Relaxed crystal structures

HgSn2As2 (R-3m), relaxed in r2SCAN+rVV10:
{"group": "R-3m", "cell": {"a": 4.022, "c": 27.169}, "sites": [["Hg", "3a", 0, 0, 0], ["Sn", "6c", 0, 0, 0.4102], ["As", "6c", 0, 0, 0.2079]]}

Pt2CuSn2 (P-3m1), relaxed in r2SCAN+rVV10:
{"group": "P-3m1", "cell": {"a": 4.417, "c": 5.454}, "sites": [["Cu", "1a", 0, 0, 0], ["Sn", "2d", "1/3", "2/3", 0.6755], ["Pt", "2d", "1/3", "2/3", 0.178]]}

CaMg2Sn2 (P-3m1), relaxed in r2SCAN+rVV10:
{"group": "P-3m1", "cell": {"a": 4.892, "c": 6.74}, "sites": [["Ca", "1a", 0, 0, 0], ["Sn", "2d", "1/3", "2/3", 0.2258], ["Mg", "2d", "1/3", "2/3", 0.6684]]}

GaSn2Ge2 (I-4), relaxed in r2SCAN+rVV10:
{"group": "I-4", "cell": {"a": 9.494, "c": 6.046}, "sites": [["Ga", "2a", 0, 0, 0], ["Ga", "2c", 0, 0.5, 0.25], ["Sn", "8g", 0.2019, 0.3994, 0.9959], ["Ge", "8g", 0.189, 0.9041, 0.2366]]}

AlSn2Ge2 (I-4), relaxed in r2SCAN+rVV10:
{"group": "I-4", "cell": {"a": 9.533, "c": 6.1}, "sites": [["Al", "2a", 0, 0, 0], ["Al", "2c", 0, 0.5, 0.25], ["Sn", "8g", 0.2031, 0.3985, 0.9906], ["Ge", "8g", 0.1891, 0.9022, 0.2396]]}

Ga2Sn2Ge (I-4), relaxed in r2SCAN+rVV10:
{"group": "I-4", "cell": {"a": 9.761, "c": 5.736}, "sites": [["Ge", "2a", 0, 0, 0], ["Ge", "2c", 0, 0.5, 0.25], ["Sn", "8g", 0.1992, 0.3995, 0.9898], ["Ga", "8g", 0.1845, 0.9048, 0.2353]]}

GaSn2Si2 (I-4), relaxed in r2SCAN+rVV10:
{"group": "I-4", "cell": {"a": 9.36, "c": 5.961}, "sites": [["Ga", "2a", 0, 0, 0], ["Ga", "2c", 0, 0.5, 0.25], ["Sn", "8g", 0.2045, 0.3982, 0.9921], ["Si", "8g", 0.1883, 0.9038, 0.2358]]}

GaSn2Ge2 (I41/amd), relaxed in r2SCAN+rVV10:
{"group": "I4_1/amd", "origin": 1, "cell": {"a": 4.221, "c": 30.522}, "sites": [["Ga", "4a", 0, 0, 0], ["Ge", "8e", 0, 0, 0.2069], ["Sn", "8e", 0, 0, 0.4061]]}

GaSn2Ge2 (I-4), relaxed in r2SCAN+rVV10:
{"group": "I-4", "cell": {"a": 11.996, "c": 3.029}, "sites": [["Ga", "2a", 0, 0, 0], ["Ga", "2c", 0, 0.5, 0.25], ["Sn", "8g", 0.1982, 0.3951, 0.9672], ["Ge", "8g", 0.1886, 0.9051, 0.2527]]}
